Relaxed structures from a DFT study of a regular O atom near the interface of amorphous HfO2 on amorphous In2O3

They can include metastable forms and reference structures, such as a clean host or a free molecule. Learned potentials proposed many of the starting structures, and made any amorphous part.

A reaction's end (HHf40In52O158, charge +1), relaxed in r2SCAN:
251
Lattice="11 0 0 0 11 0 0 0 26.2338" pbc="T T T"
O 10.913 9.532 0.018
Hf 5.453 5.575 0.154
Hf 7.726 8.244 0.188
O 5.863 9.553 0.238
O 9.526 7.211 0.257
O 1.104 0.88 0.547
O 10.961 4.629 0.466
In 9.836 0.259 0.619
In 1.759 5.778 0.639
O 3.822 6.566 0.573
O 7.721 0.945 0.775
O 2.717 3.741 0.944
O 2.837 9.715 1.113
In 5.728 0.427 1.392
In 0.777 2.935 1.4
In 4.384 8.367 1.481
O 3.781 1.346 1.64
O 8.688 9.427 1.655
O 6.522 7.451 1.759
O 9.932 2.002 1.875
In 10.671 8.377 1.904
In 7.951 2.881 2.009
O 5.603 4.771 1.971
O 1.445 7.323 2.127
In 2.084 0.152 2.416
In 4.231 3.262 2.511
O 6.077 2.14 2.684
O 1.092 4.809 2.915
O 8.262 4.712 3.048
O 0.19 10.232 3.093
O 5.633 10.219 3.206
O 1.398 1.973 3.273
In 7.441 9.097 3.278
In 6.533 5.961 3.414
O 4.203 7.514 3.441
In 10.177 5.346 3.589
O 9.934 7.455 3.702
In 2.308 6.51 3.825
In 10.315 1.407 3.896
H 3.846 1.277 3.993
O 8.28 1.965 4.066
O 3.577 4.369 4.185
In 6.447 0.887 4.538
O 2.694 10.597 4.514
O 7.094 7.57 4.561
O 4.336 1.765 4.671
O 10.444 3.425 4.703
In 1.588 3.59 4.679
In 4.22 9.036 4.908
O 7.929 10.354 4.903
In 0.791 9.632 5.069
O 2.211 8.085 5.338
O 6.438 4.994 5.381
In 8.305 3.591 5.455
O 1.337 5.574 5.571
In 8.931 7.524 5.645
O 10.701 0.476 5.707
O 9.268 5.496 5.66
In 4.825 3.71 5.806
O 6.637 2.37 6.131
O 5.096 10.623 6.208
In 3.186 0.758 6.313
O 1.833 2.491 6.442
O 10.361 8.875 6.468
O 4.596 7.884 6.68
In 8.985 10.52 6.663
In 10.753 4.952 7.043
In 2.644 6.728 7.034
In 6.033 6.331 7.134
O 4.198 5.174 7.232
O 7.586 7.883 7.211
O 4.23 2.347 7.403
O 9.606 3.1 7.381
In 0.291 1.585 7.552
O 1.836 10.83 7.667
In 6.015 1.362 7.854
In 5.716 9.312 7.937
O 1.58 5.009 8.126
O 7.392 10.762 8.059
O 10.101 6.478 8.325
O 10.103 0.084 8.4
In 2.972 3.587 8.534
O 7.287 5.131 8.573
O 1.706 7.68 8.615
In 0.35 9.23 8.602
O 4.66 10.983 8.989
In 8.27 7.146 9.102
O 5.93 7.604 9.127
In 8.683 3.464 9.322
O 1.511 2.141 9.356
O 6.621 2.374 9.577
In 2.619 0.311 9.675
In 0.723 6.037 9.736
O 9.542 8.847 9.706
O 10.468 4.31 9.899
In 8.606 10.789 10.002
O 4.043 4.157 10.179
In 6.032 4.486 10.162
O 1.302 9.95 10.481
O 9.318 1.787 10.621
O 6.652 9.989 10.784
In 5.568 0.803 10.857
In 0.343 2.873 11.085
O 7.91 7.284 11.194
In 5.674 7.98 11.182
O 7.836 4.25 11.273
O 3.559 7.41 11.267
O 3.595 1.1 11.371
O 1.654 4.729 11.512
O 0.44 7.136 11.459
O 5.729 5.87 11.738
In 9.673 8.257 11.828
In 1.982 8.572 11.895
In 3.649 5.396 11.962
O 9.014 10.274 12.07
In 8.273 2.578 12.419
O 6.728 1.175 12.487
O 0.954 1.591 12.734
In 7.671 5.83 12.748
O 10.221 3.678 12.851
In 0.22 5.503 12.962
In 3.032 2.229 13.056
O 4.441 3.696 13.12
O 5.825 8.681 13.189
In 7.189 10.255 13.242
O 0.198 9.041 13.303
In 10.487 10.992 13.322
O 9.492 6.778 13.418
O 3.116 9.07 13.57
O 9.268 1.573 14.01
O 7.206 3.511 14.15
O 1.587 3.946 14.219
O 3.978 6.088 14.167
O 3.646 1.014 14.615
Hf 0.118 2.661 14.605
O 6.709 6.04 14.578
O 0.785 6.451 14.744
Hf 4.526 8.098 14.727
O 8.739 9.298 14.686
Hf 5.392 4.337 14.802
In 2.243 10.432 14.845
O 6.896 0.371 15.145
O 0.5 0.553 15.134
Hf 10.443 8.039 15.133
Hf 2.43 5.523 15.53
Hf 7.938 2.231 15.606
O 9.686 3.664 15.64
O 1.201 8.832 15.74
O 6.178 8.442 15.849
O 3.587 3.868 15.927
O 3.866 9.763 16.097
Hf 4.928 0.637 16.198
O 5.903 2.627 16.247
O 9.242 6.557 16.277
O 3.348 7.194 16.342
Hf 7.156 6.851 16.44
Hf 8.082 10.093 16.485
O 9.136 0.855 16.587
O 0.888 2.458 16.602
O 5.703 5.378 16.706
O 10.055 9.407 16.905
Hf 9.407 4.758 17.289
Hf 0.088 0.768 17.396
O 1.741 5.076 17.379
Hf 2.285 8.535 17.402
O 8.044 3.255 17.464
O 6.254 10.732 17.478
O 3.666 1.192 17.629
Hf 2.57 3.135 17.642
O 7.837 8.384 17.771
O 1.542 10.431 17.869
Hf 6.246 4.008 17.999
O 7.656 5.634 18.246
O 0.669 7.506 18.159
O 4.401 3.467 18.548
O 10.613 4.466 18.799
Hf 9.912 8.63 18.799
O 8.481 10.394 18.822
O 10.084 1.565 19.037
O 1.497 1.68 18.954
Hf 6.572 9.685 19.121
O 3.168 9.035 19.239
Hf 2.927 0.163 19.367
Hf 1.217 5.837 19.381
O 5.843 7.845 19.415
O 2.128 3.897 19.641
O 3.172 6.248 19.603
O 9.096 7.169 19.894
O 4.966 10.746 19.889
Hf 0.242 2.935 20.131
O 6.14 4.488 20.082
Hf 7.162 6.411 20.209
O 10.513 9.887 20.241
Hf 8.941 0.612 20.42
Hf 4.085 3.694 20.51
Hf 4.043 7.655 20.545
O 7.209 1.807 20.581
O 0.553 7.404 20.694
O 3.669 1.72 20.782
O 7.179 10.254 21.058
O 0.294 4.916 21.201
O 1.942 10.752 21.211
O 9.583 2.502 21.338
O 8.425 5.15 21.318
Hf 5.617 0.79 21.513
O 5.504 6.64 21.58
Hf 0.864 9.099 21.727
Hf 7.462 3.487 21.823
Hf 9.912 6.54 21.839
O 1.085 2.47 22.004
O 3.204 4.74 21.989
O 7.823 7.626 21.964
O 5.378 2.872 22.139
O 2.816 8.028 22.093
O 9.341 0.129 22.362
O 10.032 8.534 22.641
O 4.274 10.923 22.717
Hf 2.479 1.059 22.809
Hf 8.057 9.573 22.871
Hf 1.318 4.452 23.034
Hf 10.242 1.786 23.281
O 6.502 4.752 23.251
O 0.585 6.436 23.28
Hf 6.608 6.769 23.397
O 6.793 0.313 23.52
O 8.225 2.749 23.492
Hf 4.462 4.384 23.587
O 6.212 8.8 23.685
O 0.827 0.589 23.823
O 2.999 2.822 23.807
O 1.185 9.026 23.819
O 9.108 6.317 23.889
O 10.759 3.655 24.036
Hf 2.672 7.308 24.049
O 4.675 6.38 24.148
O 2.523 5.243 24.493
Hf 5.067 10.311 24.527
Hf 10.487 7.894 24.682
O 8.634 9.084 24.798
O 3.162 0.422 24.851
O 3.564 8.916 24.913
O 9.36 1.11 25.017
Hf 7.445 1.786 25.091
In 9.408 4.782 25.323
O 4.959 3.87 25.504
O 6.931 6.605 25.497
Hf 1.813 10.08 25.543
O 5.486 1.161 25.578
O 1.3 7.408 25.619
In 3.514 2.233 25.851
O 7.885 3.59 26.155

A reaction's end (HHf40In52O158, charge +1), relaxed in r2SCAN:
251
Lattice="11 0 0 0 11 0 0 0 26.2338" pbc="T T T"
Hf 5.34 5.614 0.096
Hf 7.731 8.267 0.2
O 5.844 9.597 0.212
O 9.507 7.219 0.265
O 10.911 4.574 0.458
O 3.739 6.655 0.502
In 9.838 0.237 0.593
O 1.05 0.841 0.585
In 1.715 5.727 0.63
O 7.721 0.997 0.763
O 2.672 3.711 0.957
O 2.726 9.625 1.152
In 5.751 0.504 1.342
O 3.76 1.187 1.533
In 0.723 2.899 1.451
In 4.387 8.41 1.456
O 8.74 9.504 1.621
O 6.557 7.638 1.831
In 8.025 2.932 1.908
In 10.689 8.386 1.904
O 9.938 1.894 1.979
H 5.778 3.655 1.951
O 5.48 4.984 1.957
O 5.881 2.626 2.145
O 1.373 7.199 2.185
In 2.075 0.118 2.462
In 3.759 2.937 2.769
O 0.915 4.707 2.924
O 8.147 4.742 3.074
O 1.723 2.073 3.223
O 0.174 10.22 3.161
O 5.773 10.393 3.165
In 7.513 9.168 3.271
In 6.383 6.115 3.432
O 4.239 7.52 3.428
In 10.078 5.395 3.542
O 9.78 7.492 3.645
O 7.912 1.994 3.845
In 2.327 6.396 3.837
In 9.881 1.137 3.964
O 3.395 4.483 4.209
O 2.71 10.524 4.518
O 4.452 1.959 4.606
O 10.217 3.21 4.6
O 7.031 7.704 4.61
In 6.329 0.845 4.684
In 1.334 3.557 4.716
O 8.187 10.525 4.802
In 4.209 8.972 4.957
In 0.832 9.624 5.139
In 8.168 3.653 5.268
O 2.22 7.994 5.332
O 6.358 5.052 5.364
O 9.243 5.47 5.625
O 1.146 5.553 5.569
In 8.901 7.508 5.643
O 10.722 0.465 5.732
In 4.766 3.725 5.761
In 3.224 0.866 6.124
O 5.142 10.621 6.135
O 6.763 2.377 6.219
O 1.84 2.525 6.433
O 10.373 8.829 6.475
O 4.59 7.9 6.747
In 9.018 10.473 6.721
In 2.591 6.684 7.039
In 10.686 4.949 7.094
O 4.164 5.173 7.22
In 6.006 6.321 7.189
O 7.594 7.891 7.232
O 4.243 2.333 7.411
O 9.713 3.075 7.464
In 0.33 1.572 7.562
O 1.908 10.86 7.574
In 6.043 1.404 7.898
In 5.744 9.311 7.965
O 1.568 5.001 8.137
O 7.41 10.764 8.054
O 10.154 0.051 8.432
O 10.092 6.48 8.359
In 2.983 3.587 8.527
O 7.29 5.121 8.588
O 1.71 7.669 8.627
In 0.367 9.216 8.635
O 4.717 10.966 8.977
In 8.267 7.139 9.131
O 5.954 7.584 9.148
In 8.717 3.453 9.337
O 1.538 2.136 9.362
In 2.669 0.307 9.592
O 6.648 2.36 9.637
O 9.556 8.834 9.731
In 0.739 6.027 9.76
O 10.465 4.339 9.979
In 8.633 10.78 10.024
O 4.058 4.17 10.168
In 6.052 4.463 10.192
O 1.365 9.956 10.454
O 9.349 1.773 10.637
O 6.684 9.965 10.77
In 5.593 0.766 10.877
In 0.371 2.865 11.093
O 7.923 7.275 11.224
In 5.698 7.96 11.205
O 3.615 1.074 11.336
O 7.859 4.238 11.288
O 3.585 7.406 11.274
O 1.678 4.723 11.525
O 0.472 7.141 11.476
O 5.748 5.852 11.762
In 9.693 8.245 11.848
In 2.012 8.582 11.889
In 3.665 5.389 11.968
O 9.034 10.264 12.087
In 8.293 2.563 12.425
O 6.753 1.15 12.503
O 0.985 1.587 12.745
In 7.7 5.807 12.767
O 10.241 3.667 12.865
In 3.068 2.192 13.028
In 0.244 5.493 12.974
O 4.45 3.68 13.12
O 5.839 8.685 13.199
O 0.223 9.044 13.31
In 7.219 10.24 13.272
In 10.507 10.989 13.336
O 9.518 6.768 13.431
O 3.134 9.065 13.575
O 9.286 1.565 14.019
O 7.22 3.507 14.149
O 1.59 3.964 14.236
O 3.999 6.08 14.175
O 3.67 1 14.607
Hf 0.139 2.662 14.609
O 6.73 6.034 14.586
Hf 4.54 8.094 14.737
O 8.757 9.291 14.698
Hf 5.404 4.332 14.802
O 0.806 6.459 14.753
In 2.261 10.425 14.851
O 0.521 0.55 15.143
Hf 10.466 8.035 15.145
O 6.915 0.368 15.158
Hf 2.446 5.521 15.534
Hf 7.955 2.228 15.61
O 9.699 3.66 15.643
O 1.22 8.831 15.752
O 3.601 3.86 15.927
O 6.193 8.44 15.854
O 3.883 9.759 16.105
Hf 4.943 0.634 16.202
O 5.919 2.624 16.247
O 9.259 6.557 16.283
O 3.368 7.192 16.348
Hf 7.172 6.848 16.444
Hf 8.099 10.092 16.498
O 9.153 0.853 16.59
O 0.901 2.457 16.608
O 5.715 5.374 16.706
O 10.073 9.407 16.913
Hf 9.42 4.756 17.289
Hf 0.106 0.76 17.397
O 1.761 5.074 17.383
Hf 2.305 8.53 17.412
O 8.058 3.252 17.467
O 6.266 10.73 17.483
O 3.677 1.187 17.628
Hf 2.584 3.128 17.638
O 7.848 8.379 17.777
O 1.56 10.424 17.876
Hf 6.261 4.005 17.998
O 7.669 5.632 18.247
O 0.685 7.502 18.161
O 4.416 3.462 18.541
O 10.628 4.464 18.794
Hf 9.932 8.629 18.806
O 8.492 10.39 18.816
O 10.096 1.563 19.029
O 1.509 1.673 18.954
Hf 6.581 9.677 19.122
O 3.175 9.026 19.257
Hf 2.937 0.156 19.375
Hf 1.231 5.835 19.381
O 5.845 7.841 19.423
O 2.141 3.891 19.634
O 3.186 6.244 19.612
O 9.106 7.17 19.894
O 4.976 10.739 19.889
Hf 0.254 2.932 20.121
O 6.151 4.489 20.08
Hf 7.168 6.413 20.21
O 10.525 9.889 20.245
Hf 8.951 0.611 20.41
Hf 4.091 3.689 20.498
O 7.215 1.807 20.566
Hf 4.049 7.647 20.568
O 0.561 7.409 20.695
O 3.679 1.719 20.776
O 7.192 10.253 21.045
O 0.308 4.918 21.188
O 1.951 10.747 21.218
O 9.592 2.502 21.322
O 8.44 5.15 21.31
Hf 5.629 0.788 21.508
O 5.518 6.633 21.591
Hf 0.876 9.096 21.741
Hf 7.471 3.49 21.801
Hf 9.917 6.545 21.834
O 1.09 2.465 21.997
O 3.208 4.739 21.975
O 7.829 7.626 21.959
O 5.39 2.875 22.129
O 2.819 8.011 22.119
O 9.348 0.131 22.352
O 10.037 8.539 22.643
O 4.274 10.931 22.709
Hf 2.486 1.063 22.815
Hf 8.06 9.576 22.861
Hf 1.326 4.455 23.021
O 6.521 4.753 23.248
Hf 10.254 1.783 23.263
O 0.558 6.421 23.282
Hf 6.63 6.771 23.411
O 6.804 0.314 23.482
O 8.24 2.752 23.467
Hf 4.476 4.376 23.555
O 6.208 8.803 23.663
O 0.829 0.583 23.82
O 3.013 2.824 23.795
O 1.188 9.012 23.841
O 9.061 6.336 23.886
O 10.764 3.654 24.009
O 4.678 6.372 24.142
Hf 2.671 7.308 24.09
O 2.523 5.236 24.487
Hf 5.066 10.315 24.513
Hf 10.479 7.904 24.687
O 8.624 9.102 24.795
O 3.158 0.436 24.86
O 3.558 8.931 24.93
O 9.363 1.107 25.003
Hf 7.451 1.791 25.049
In 9.418 4.786 25.27
O 5.503 1.18 25.504
O 4.951 3.878 25.477
O 6.878 6.645 25.539
O 1.258 7.353 25.625
Hf 1.812 10.097 25.558
In 3.549 2.256 25.858
O 7.915 3.599 26.102
O 10.915 9.501 26.229

A reaction's end (HHf40In52O158, charge +1), relaxed in r2SCAN:
251
Lattice="11 0 0 0 11 0 0 0 26.2338" pbc="T T T"
O 10.899 9.502 0.027
Hf 7.729 8.147 0.204
O 5.855 9.479 0.234
Hf 5.552 5.543 0.319
O 9.538 7.143 0.267
O 0.08 4.555 0.367
In 9.875 0.262 0.628
O 1.069 0.828 0.623
In 1.805 5.747 0.592
O 3.855 6.493 0.556
O 7.811 0.903 0.741
H 3.514 0.137 1.069
O 2.825 3.572 1.073
O 2.828 9.761 1.116
In 5.902 0.321 1.375
In 0.791 2.917 1.448
In 4.344 8.329 1.449
O 3.811 1.021 1.476
O 6.465 7.232 1.641
O 8.651 9.338 1.672
O 9.916 2.014 1.915
In 10.676 8.308 1.907
In 7.926 2.922 2.02
O 5.582 4.665 2.099
O 1.492 7.286 2.104
O 6.037 2.067 2.543
In 1.944 0.085 2.55
In 4.197 3.139 2.716
O 1.022 4.756 2.88
O 8.281 4.793 2.946
O 0.111 10.146 3.131
O 5.675 10.193 3.203
O 1.37 1.95 3.317
In 6.538 5.953 3.449
O 4.218 7.551 3.413
In 7.524 9.179 3.374
In 10.159 5.337 3.648
In 2.34 6.462 3.813
O 9.993 7.454 3.764
In 10.212 1.438 3.939
O 8.169 2.056 4.052
O 3.481 4.544 4.205
In 6.303 0.957 4.55
O 7.139 7.586 4.536
O 2.638 10.544 4.523
O 4.325 2.013 4.606
O 10.398 3.414 4.747
In 1.551 3.614 4.68
In 4.214 9.044 4.897
O 7.915 10.49 4.928
In 0.761 9.579 5.116
O 2.218 8.04 5.324
O 6.415 4.996 5.404
In 8.271 3.572 5.558
O 1.21 5.589 5.557
O 10.675 0.472 5.702
O 9.211 5.471 5.692
In 8.944 7.497 5.691
In 4.786 3.718 5.822
In 3.178 0.873 6.136
O 5.067 10.685 6.139
O 6.657 2.365 6.221
O 1.805 2.546 6.442
O 10.331 8.884 6.51
O 4.604 7.91 6.673
In 8.958 10.54 6.691
In 2.606 6.72 7.019
In 10.731 4.931 7.062
O 4.169 5.192 7.238
In 6.009 6.328 7.161
O 7.566 7.887 7.21
O 4.19 2.332 7.449
O 9.595 3.083 7.409
In 0.306 1.571 7.543
O 1.855 10.875 7.592
In 5.976 1.355 7.888
In 5.704 9.312 7.921
O 1.57 5.023 8.127
O 7.37 10.751 8.085
O 10.076 6.48 8.316
O 10.098 0.093 8.412
In 2.952 3.595 8.553
O 7.272 5.126 8.585
O 1.687 7.692 8.599
In 0.344 9.251 8.613
O 4.678 10.939 9.004
In 8.254 7.151 9.11
O 5.929 7.608 9.132
In 8.673 3.46 9.339
O 1.496 2.144 9.356
In 2.638 0.32 9.602
O 6.606 2.364 9.612
In 0.706 6.053 9.731
O 9.535 8.851 9.711
O 10.46 4.319 9.898
In 8.598 10.792 10.013
O 4.033 4.175 10.186
In 6.024 4.476 10.181
O 1.327 9.97 10.454
O 9.314 1.79 10.634
O 6.658 9.986 10.831
In 5.563 0.792 10.879
In 0.341 2.879 11.083
O 7.908 7.288 11.202
In 5.67 7.981 11.188
O 3.585 1.109 11.335
O 7.836 4.254 11.283
O 3.558 7.418 11.262
O 1.648 4.738 11.509
O 0.444 7.151 11.456
O 5.727 5.873 11.747
In 9.673 8.263 11.831
In 1.986 8.593 11.88
In 3.642 5.407 11.966
O 9.022 10.283 12.073
In 8.27 2.58 12.426
O 6.722 1.181 12.508
O 0.96 1.601 12.736
In 7.673 5.835 12.753
O 10.224 3.685 12.85
In 3.042 2.224 13.032
In 0.224 5.511 12.96
O 4.439 3.699 13.118
O 5.828 8.674 13.198
In 7.191 10.252 13.239
In 10.492 0.002 13.324
O 0.205 9.053 13.296
O 9.497 6.785 13.418
O 3.122 9.079 13.56
O 9.273 1.581 14.013
O 7.208 3.519 14.153
O 1.588 3.964 14.22
O 3.98 6.092 14.167
O 3.656 1.021 14.604
Hf 0.126 2.671 14.602
O 6.712 6.045 14.581
O 0.789 6.462 14.743
Hf 4.527 8.104 14.727
O 8.74 9.301 14.682
Hf 5.393 4.342 14.8
In 2.249 10.442 14.832
O 6.9 0.374 15.148
O 0.507 0.563 15.132
Hf 10.448 8.046 15.13
Hf 2.432 5.528 15.526
Hf 7.943 2.235 15.605
O 9.691 3.669 15.639
O 1.207 8.846 15.73
O 3.592 3.873 15.929
O 6.177 8.447 15.855
O 3.869 9.771 16.089
Hf 4.935 0.64 16.192
O 5.907 2.63 16.247
O 9.246 6.562 16.275
O 3.349 7.199 16.34
Hf 7.158 6.857 16.441
Hf 8.088 10.099 16.48
O 9.142 0.86 16.584
O 0.899 2.466 16.601
O 5.705 5.381 16.707
O 10.062 9.413 16.894
Hf 9.412 4.763 17.286
Hf 0.095 0.775 17.389
O 1.744 5.077 17.376
Hf 2.285 8.545 17.39
O 8.051 3.259 17.462
O 6.258 10.739 17.48
O 3.676 1.192 17.63
Hf 2.58 3.141 17.642
O 7.853 8.391 17.763
O 1.543 10.44 17.869
Hf 6.252 4.009 17.994
O 0.671 7.509 18.14
O 7.662 5.638 18.242
O 4.411 3.464 18.553
O 10.619 4.467 18.797
Hf 9.919 8.632 18.788
O 8.493 10.4 18.814
O 10.095 1.57 19.032
O 1.51 1.689 18.955
Hf 6.585 9.689 19.117
O 3.173 9.055 19.22
Hf 2.936 0.172 19.366
Hf 1.226 5.84 19.367
O 5.852 7.851 19.382
O 2.143 3.906 19.642
O 3.171 6.272 19.582
O 9.091 7.189 19.896
O 4.978 10.738 19.908
Hf 0.255 2.939 20.125
O 6.155 4.479 20.08
Hf 7.167 6.412 20.202
O 10.525 9.894 20.229
Hf 8.964 0.605 20.419
Hf 4.103 3.69 20.517
Hf 4.046 7.677 20.517
O 7.228 1.803 20.585
O 0.547 7.407 20.668
O 3.683 1.721 20.788
O 7.206 10.248 21.056
O 0.308 4.912 21.197
O 1.947 10.765 21.22
O 9.607 2.49 21.335
O 8.449 5.142 21.287
Hf 5.646 0.79 21.52
O 5.505 6.651 21.525
Hf 0.866 9.101 21.707
Hf 7.472 3.495 21.814
Hf 9.927 6.529 21.827
O 1.107 2.462 22.005
O 3.217 4.743 21.99
O 7.826 7.606 21.982
O 5.399 2.867 22.141
O 2.815 8.065 22.062
O 9.373 0.116 22.364
O 10.037 8.522 22.631
O 4.286 10.945 22.735
Hf 2.506 1.073 22.811
Hf 8.075 9.562 22.869
Hf 1.343 4.454 23.027
O 6.501 4.782 23.206
O 0.662 6.454 23.237
Hf 10.271 1.787 23.268
Hf 6.538 6.802 23.373
O 6.822 0.318 23.511
O 8.25 2.765 23.487
Hf 4.481 4.42 23.598
O 6.189 8.831 23.64
O 3.042 2.831 23.804
O 1.163 9.04 23.803
O 0.868 0.595 23.865
O 9.213 6.287 23.892
O 10.774 3.655 23.999
O 4.607 6.444 24.009
Hf 2.656 7.314 24.015
O 2.527 5.232 24.528
Hf 5.069 10.309 24.524
Hf 10.49 7.867 24.672
O 8.607 9.012 24.797
O 3.184 0.447 24.898
O 3.53 8.939 24.911
O 9.409 1.111 25.004
Hf 7.494 1.775 25.072
In 9.447 4.758 25.325
O 6.916 6.558 25.431
O 5.017 3.917 25.507
Hf 1.769 10.111 25.49
O 5.552 1.142 25.582
O 1.301 7.403 25.609
In 3.639 2.278 25.828
O 7.902 3.587 26.16

A reaction's end (HHf40In52O158, charge +1), relaxed in r2SCAN:
251
Lattice="11 0 0 0 11 0 0 0 26.2338" pbc="T T T"
O 10.912 9.495 0.012
Hf 7.737 8.14 0.195
O 0.002 4.599 0.326
Hf 5.622 5.443 0.33
O 9.544 7.159 0.257
O 5.861 9.479 0.255
In 1.853 5.673 0.481
O 3.931 6.415 0.531
O 1.046 0.874 0.617
In 9.838 0.212 0.669
O 7.75 0.902 0.785
O 2.703 3.635 1.018
O 2.803 9.567 1.057
In 0.7 2.938 1.35
In 5.732 0.346 1.4
In 4.397 8.259 1.388
O 3.752 1.233 1.63
O 6.506 7.206 1.642
O 8.68 9.351 1.656
In 10.73 8.261 1.869
O 9.927 1.972 1.989
In 7.902 2.906 2.042
O 5.592 4.611 2.134
O 1.444 7.058 2.087
In 2.107 0.031 2.332
O 6.072 2.027 2.629
In 4.176 3.074 2.705
O 0.904 4.501 2.885
O 8.284 4.795 2.931
O 0.268 10.077 3.019
O 5.64 10.19 3.25
In 7.516 9.218 3.335
In 6.548 5.959 3.448
O 4.254 7.551 3.387
O 1.409 1.794 3.553
In 10.156 5.327 3.632
O 10.02 7.446 3.738
In 2.413 6.467 3.792
In 10.142 1.48 4.021
O 8.159 2.138 4.114
H 1.831 1.21 4.219
O 3.461 4.537 4.168
O 7.154 7.621 4.507
O 2.644 10.64 4.521
In 6.314 0.986 4.579
O 4.319 2.028 4.675
In 1.546 3.676 4.744
In 4.25 9.088 4.849
O 10.406 3.417 4.885
O 7.979 10.539 4.879
In 0.78 9.579 5.025
O 2.268 8.082 5.269
O 6.409 5.029 5.416
O 1.218 5.658 5.518
In 8.25 3.621 5.627
In 8.955 7.532 5.648
O 10.708 0.453 5.695
O 9.204 5.507 5.681
In 4.784 3.738 5.83
In 3.249 0.856 6.248
O 5.112 10.697 6.157
O 6.653 2.398 6.261
O 1.835 2.533 6.45
O 10.372 8.889 6.469
O 4.617 7.948 6.646
In 8.975 10.519 6.687
In 10.721 4.956 7.039
In 2.619 6.768 6.99
O 4.159 5.229 7.216
In 6.009 6.367 7.159
O 7.589 7.927 7.19
In 0.314 1.592 7.549
O 4.215 2.369 7.504
O 9.595 3.109 7.46
O 1.878 10.898 7.644
In 6.009 1.396 7.937
In 5.713 9.346 7.916
O 1.558 5.037 8.09
O 7.392 10.776 8.082
O 10.083 6.486 8.315
O 10.111 0.107 8.399
In 2.947 3.628 8.566
O 7.276 5.15 8.581
O 1.699 7.708 8.581
In 0.374 9.283 8.601
O 4.685 10.971 9.013
In 8.266 7.179 9.091
O 5.939 7.634 9.112
O 1.495 2.175 9.368
In 8.693 3.497 9.377
In 2.643 0.355 9.648
O 6.62 2.389 9.661
In 0.718 6.068 9.714
O 9.556 8.872 9.693
O 10.467 4.361 9.96
In 8.611 10.81 10.013
O 4.04 4.232 10.175
In 6.034 4.501 10.184
O 1.333 9.983 10.463
O 9.327 1.805 10.645
O 6.659 10.005 10.822
In 5.563 0.81 10.91
In 0.35 2.887 11.102
O 7.919 7.311 11.184
In 5.675 8.006 11.175
O 7.839 4.273 11.304
O 3.567 7.439 11.251
O 3.589 1.152 11.363
O 0.458 7.158 11.443
O 1.669 4.743 11.522
O 5.736 5.904 11.741
In 9.689 8.273 11.813
In 1.993 8.601 11.883
In 3.655 5.429 11.972
O 9.028 10.286 12.068
In 8.275 2.593 12.442
O 6.74 1.18 12.525
O 0.956 1.594 12.742
In 7.671 5.872 12.749
O 10.23 3.688 12.871
In 0.224 5.516 12.943
In 3.027 2.266 13.073
O 4.464 3.711 13.111
O 5.837 8.676 13.196
In 7.204 10.25 13.247
In 10.495 0 13.326
O 0.209 9.051 13.291
O 9.503 6.798 13.407
O 3.13 9.085 13.559
O 9.275 1.576 14.021
O 7.211 3.508 14.17
O 1.614 3.928 14.214
O 3.978 6.097 14.161
O 3.657 1.025 14.612
Hf 0.124 2.663 14.611
O 6.714 6.041 14.581
O 0.786 6.439 14.738
Hf 4.531 8.106 14.726
O 8.746 9.301 14.681
Hf 5.403 4.336 14.804
In 2.252 10.444 14.835
O 0.506 0.556 15.139
Hf 10.446 8.037 15.125
O 6.901 0.366 15.157
Hf 2.436 5.518 15.524
Hf 7.943 2.224 15.617
O 9.691 3.659 15.648
O 1.205 8.835 15.717
O 3.598 3.868 15.928
O 6.183 8.442 15.853
O 3.87 9.764 16.086
Hf 4.935 0.633 16.197
O 5.907 2.619 16.257
O 9.242 6.552 16.271
O 3.35 7.191 16.337
Hf 7.157 6.849 16.446
Hf 8.088 10.088 16.486
O 9.142 0.848 16.594
O 0.894 2.458 16.608
O 5.707 5.373 16.708
O 10.061 9.398 16.897
Hf 9.408 4.755 17.291
Hf 0.092 0.768 17.398
O 1.742 5.067 17.372
Hf 2.276 8.531 17.382
O 8.05 3.247 17.472
O 6.257 10.727 17.485
O 3.673 1.185 17.631
Hf 2.577 3.131 17.645
O 7.854 8.38 17.765
O 1.54 10.429 17.861
Hf 6.248 3.997 17.998
O 0.667 7.493 18.134
O 7.659 5.626 18.243
O 4.404 3.462 18.554
O 10.615 4.454 18.798
Hf 9.914 8.617 18.79
O 8.487 10.386 18.824
O 10.086 1.556 19.046
O 1.501 1.674 18.955
Hf 6.582 9.674 19.121
O 3.17 9.037 19.204
Hf 2.93 0.157 19.361
Hf 1.22 5.822 19.364
O 5.853 7.832 19.367
O 2.134 3.889 19.642
O 3.169 6.242 19.579
O 9.084 7.172 19.897
O 4.967 10.717 19.903
Hf 0.245 2.922 20.135
O 6.152 4.457 20.084
Hf 7.162 6.39 20.204
O 10.518 9.883 20.23
Hf 8.95 0.593 20.432
Hf 4.098 3.683 20.521
Hf 4.046 7.659 20.493
O 7.218 1.79 20.601
O 0.537 7.389 20.659
O 3.689 1.708 20.773
O 7.187 10.236 21.065
O 0.297 4.892 21.198
O 1.949 10.748 21.209
O 8.437 5.121 21.3
O 9.593 2.473 21.356
Hf 5.621 0.778 21.512
O 5.497 6.629 21.506
Hf 0.861 9.087 21.693
Hf 7.465 3.474 21.84
Hf 9.917 6.514 21.825
O 1.102 2.444 22.001
O 3.201 4.708 22.005
O 7.81 7.586 21.98
O 2.808 8.047 22.026
O 5.382 2.851 22.153
O 9.347 0.099 22.377
O 10.031 8.504 22.625
O 4.283 10.934 22.738
Hf 2.484 1.046 22.823
Hf 8.062 9.536 22.875
Hf 1.325 4.42 23.023
O 6.486 4.755 23.232
O 0.654 6.431 23.233
Hf 10.25 1.753 23.294
Hf 6.507 6.779 23.367
O 8.227 2.753 23.529
O 6.816 0.298 23.553
Hf 4.462 4.366 23.622
O 6.19 8.808 23.655
O 0.838 0.568 23.842
O 3.007 2.795 23.831
O 1.173 9.013 23.776
O 9.206 6.276 23.883
O 10.758 3.627 23.996
O 4.58 6.405 23.959
Hf 2.655 7.284 23.966
O 2.505 5.208 24.528
Hf 5.062 10.296 24.531
Hf 10.494 7.849 24.664
O 8.619 9.008 24.794
O 3.156 0.393 24.891
O 3.558 8.886 24.855
O 9.392 1.114 25.057
Hf 7.456 1.738 25.108
In 9.381 4.723 25.28
O 6.913 6.547 25.423
O 4.97 3.861 25.532
Hf 1.805 10.009 25.495
O 5.499 1.122 25.606
O 1.33 7.416 25.597
In 3.544 2.208 25.891
O 7.822 3.606 26.186
